Relaxed surfaces of NiCr2Ir3 (P-62m)

Miller indices refer to the conventional cell with roughly a = 4.7 Å, c = 4.3 Å. A slab's termination, or an adsorbate's site, needn't be the most stable one. Unless it was free, the lattice is the bulk crystal's, which may come from another functional.

A (0001) slab (8 Cr, 12 Ir and 4 Ni atoms, net moment 0.8 μB), relaxed in r2SCAN with the first 12 atoms held:
24
Lattice="4.6753 0 0 -2.3377 4.0489 0 0 0 29.013" pbc="T T F"
Ni 0 0 11.358
Cr 2.338 1.35 11.358
Cr 0 2.699 11.358
Ir 3.127 0 13.457
Ir 0.774 1.341 13.457
Ir -1.564 2.708 13.457
Ni 0 0 15.556
Cr 2.338 1.35 15.556
Cr 0 2.699 15.556
Ir 3.127 0 17.655
Ir 0.774 1.341 17.655
Ir -1.564 2.708 17.655
Cr 2.338 1.35 7.117
Cr 0 2.699 7.117
Ni 0 0 7.239
Ir 3.116 0 9.265
Ir 0.779 1.35 9.265
Ir -1.558 2.699 9.265
Ni 0 0 19.762
Cr 2.338 1.35 19.763
Cr 0 2.699 19.761
Ir 3.098 0.002 21.774
Ir 0.79 1.365 21.774
Ir 3.125 2.682 21.774

A (11-20) slab (20 Cr, 30 Ir and 10 Ni atoms), relaxed in r2SCAN with the first 24 atoms held:
60
Lattice="8.0979 0 0 0 8.396 0 0 0 24.4603" pbc="T T F"
Ir 0 2.099 10.287
Ir 2.708 2.099 10.272
Ir 5.39 2.099 10.272
Ir 0 6.297 10.287
Ir 2.708 6.297 10.272
Ir 5.39 6.297 10.272
Ni 0 0 11.835
Cr 2.699 0 11.835
Cr 5.399 0 11.835
Ni 0 4.198 11.835
Cr 2.699 4.198 11.835
Cr 5.399 4.198 11.835
Ir 1.341 2.099 12.609
Ir 4.049 2.099 12.625
Ir 6.757 2.099 12.609
Ir 1.341 6.297 12.609
Ir 4.049 6.297 12.625
Ir 6.757 6.297 12.609
Cr 1.35 0 14.173
Ni 4.049 0 14.173
Cr 6.748 0 14.173
Cr 1.35 4.198 14.173
Ni 4.049 4.198 14.173
Cr 6.748 4.198 14.173
Cr 2.659 0 7.241
Cr 5.439 0 7.241
Cr 2.659 4.198 7.241
Cr 5.439 4.198 7.241
Ni 0 0 7.411
Ni 0 4.198 7.411
Ir 1.342 2.099 7.953
Ir 4.049 2.099 7.973
Ir 6.756 2.099 7.953
Ir 1.342 6.297 7.953
Ir 4.049 6.297 7.973
Ir 6.756 6.297 7.953
Cr 1.357 0 9.531
Cr 6.741 0 9.531
Cr 1.357 4.198 9.531
Cr 6.741 4.198 9.531
Ni 4.049 0 9.554
Ni 4.049 4.198 9.554
Ir 2.711 2.099 14.945
Ir 5.387 2.099 14.945
Ir 2.711 6.297 14.945
Ir 5.387 6.297 14.945
Ir 0 2.099 14.969
Ir 0 6.297 14.969
Ni 0 0 16.633
Cr 2.651 0 16.59
Cr 5.447 0 16.59
Ni 0 4.198 16.633
Cr 2.651 4.198 16.59
Cr 5.447 4.198 16.59
Ir 1.35 2.099 17.191
Ir 4.049 2.099 17.217
Ir 6.748 2.099 17.191
Ir 1.35 6.297 17.191
Ir 4.049 6.297 17.217
Ir 6.748 6.297 17.191

A (11-21) slab (24 Cr, 36 Ir and 12 Ni atoms), relaxed in r2SCAN with the first 24 atoms held:
72
Lattice="8.0979 0 0 0 9.61 0 0 0 24.8767" pbc="T T F"
Ir 2.708 3.988 11.245
Ir 5.39 3.988 11.245
Ir 1.341 8.793 11.245
Ir 6.757 8.793 11.245
Ir 0 3.98 11.258
Ir 4.049 8.785 11.258
Ni 0 1.393 11.59
Cr 2.699 1.393 11.59
Cr 5.399 1.393 11.59
Cr 1.35 6.198 11.59
Ni 4.049 6.198 11.59
Cr 6.748 6.198 11.59
Ir 4.049 2.843 13.301
Ir 1.341 2.85 13.287
Ir 6.757 2.85 13.287
Ir 0 7.648 13.301
Ir 2.708 7.655 13.287
Ir 5.39 7.655 13.287
Cr 1.35 0.256 13.632
Ni 4.049 0.256 13.632
Cr 6.748 0.256 13.632
Ni 0 5.061 13.632
Cr 2.699 5.061 13.632
Cr 5.399 5.061 13.632
Ir 1.346 1.537 7.26
Ir 4.049 1.474 7.259
Ir 6.751 1.537 7.26
Ir 0 6.279 7.259
Ir 2.703 6.342 7.26
Ir 5.395 6.342 7.26
Cr 2.677 3.678 7.432
Cr 5.421 3.678 7.432
Cr 1.372 8.483 7.432
Cr 6.726 8.483 7.432
Ni 0 3.644 7.57
Ni 4.049 8.449 7.57
Ir 0 0.296 9.212
Ir 2.705 0.336 9.198
Ir 5.393 0.336 9.198
Ir 1.344 5.141 9.198
Ir 4.049 5.101 9.212
Ir 6.754 5.141 9.198
Cr 1.333 2.531 9.528
Cr 6.765 2.531 9.528
Cr 2.716 7.336 9.528
Cr 5.382 7.336 9.528
Ni 4.049 2.544 9.56
Ni 0 7.349 9.56
Ir 0 1.684 15.333
Ir 2.712 1.714 15.342
Ir 5.385 1.714 15.342
Ir 1.336 6.519 15.342
Ir 4.049 6.489 15.333
Ir 6.761 6.519 15.342
Cr 1.36 3.918 15.688
Ni 4.049 3.908 15.688
Cr 6.738 3.918 15.688
Ni 0 8.713 15.688
Cr 2.689 8.723 15.688
Cr 5.409 8.723 15.688
Ir 4.049 0.545 17.33
Ir 1.333 0.598 17.333
Ir 6.765 0.598 17.333
Ir 0 5.35 17.33
Ir 2.716 5.403 17.333
Ir 5.382 5.403 17.333
Ni 0 2.821 17.596
Ni 4.049 7.626 17.596
Cr 2.649 2.841 17.712
Cr 5.448 2.841 17.712
Cr 1.399 7.646 17.712
Cr 6.698 7.646 17.712

A (21-30) slab (28 Cr, 42 Ir and 14 Ni atoms), relaxed in r2SCAN with the first 32 atoms held:
84
Lattice="8.396 0 0 0 12.3697 0 0 0 25.029" pbc="T T F"
Cr 0 7.068 10.731
Cr 4.198 7.068 10.731
Ir 2.099 11.2 10.724
Ir 6.297 11.2 10.724
Ni 0 4.418 11.241
Ni 4.198 4.418 11.241
Ir 2.099 8.543 11.251
Ir 6.297 8.543 11.251
Ir 2.099 5.88 11.748
Ir 6.297 5.88 11.748
Cr 0 1.767 11.751
Cr 4.198 1.767 11.751
Ir 2.099 3.248 12.254
Ir 6.297 3.248 12.254
Cr 0 11.486 12.261
Cr 4.198 11.486 12.261
Ir 2.099 0.591 12.782
Ir 6.297 0.591 12.782
Ni 0 8.836 12.771
Ni 4.198 8.836 12.771
Cr 0 6.185 13.281
Cr 4.198 6.185 13.281
Ir 2.099 10.298 13.278
Ir 6.297 10.298 13.278
Cr 0 3.534 13.792
Cr 4.198 3.534 13.792
Ir 2.099 7.665 13.785
Ir 6.297 7.665 13.785
Ni 0 0.884 14.302
Ni 4.198 0.884 14.302
Ir 2.099 5.009 14.312
Ir 6.297 5.009 14.312
Cr 0 0.899 7.259
Cr 4.198 0.899 7.259
Ir 2.099 2.345 7.763
Ir 6.297 2.345 7.763
Cr 0 10.566 7.766
Cr 4.198 10.566 7.766
Ir 2.099 12.079 8.213
Ir 6.297 12.079 8.213
Ni 0 8.016 8.412
Ni 4.198 8.016 8.412
Cr 0 5.364 8.599
Cr 4.198 5.364 8.599
Ir 2.099 9.426 8.697
Ir 6.297 9.426 8.697
Cr 0 2.707 9.231
Cr 4.198 2.707 9.231
Ir 2.099 6.78 9.197
Ir 6.297 6.78 9.197
Ir 2.099 4.153 9.682
Ir 6.297 4.153 9.682
Ni 0 0.008 9.777
Ni 4.198 0.008 9.777
Ir 2.099 1.473 10.195
Ir 6.297 1.473 10.195
Cr 0 9.732 10.256
Cr 4.198 9.732 10.256
Ir 2.099 2.351 14.782
Ir 6.297 2.351 14.782
Cr 0 10.588 14.852
Cr 4.198 10.588 14.852
Ir 2.099 12.093 15.302
Ir 6.297 12.093 15.302
Cr 0 7.898 15.403
Cr 4.198 7.898 15.403
Ni 0 5.307 15.935
Ni 4.198 5.307 15.935
Ir 2.099 9.366 15.857
Ir 6.297 9.366 15.857
Ir 2.099 6.718 16.259
Ir 6.297 6.718 16.259
Cr 0 2.726 16.396
Cr 4.198 2.726 16.396
Ir 2.099 4.102 16.751
Ir 6.297 4.102 16.751
Cr 0 0.025 16.911
Cr 4.198 0.025 16.911
Ni 0 9.87 17.236
Ni 4.198 9.87 17.236
Ir 2.099 1.469 17.281
Ir 6.297 1.469 17.281
Ir 2.099 11.219 17.716
Ir 6.297 11.219 17.716
